Relaxed surfaces of Nb2S (P4/mmm)

Miller indices refer to the conventional cell with roughly a = 3.3 Å, c = 18.5 Å. A slab's termination, or an adsorbate's site, needn't be the most stable one. Unless it was free, the lattice is the bulk crystal's, which may come from another functional.

A (001) slab (8 Nb and 4 S atoms), relaxed in r2SCAN+rVV10 with the first 4 atoms held:
12
Lattice="3.3319 0 0 0 3.3319 0 0 0 30.9025" pbc="T T F"
S 0 0 12.621
S 1.666 1.666 14.957
Nb 0 0 15.871
Nb 1.666 1.666 17.63
S 0 0 7.369
Nb 1.666 1.666 8.377
Nb 0 0 9.998
Nb 1.666 1.666 11.668
Nb 0 0 19.249
Nb 1.666 1.666 20.847
Nb 0 0 22.565
S 1.666 1.666 23.54
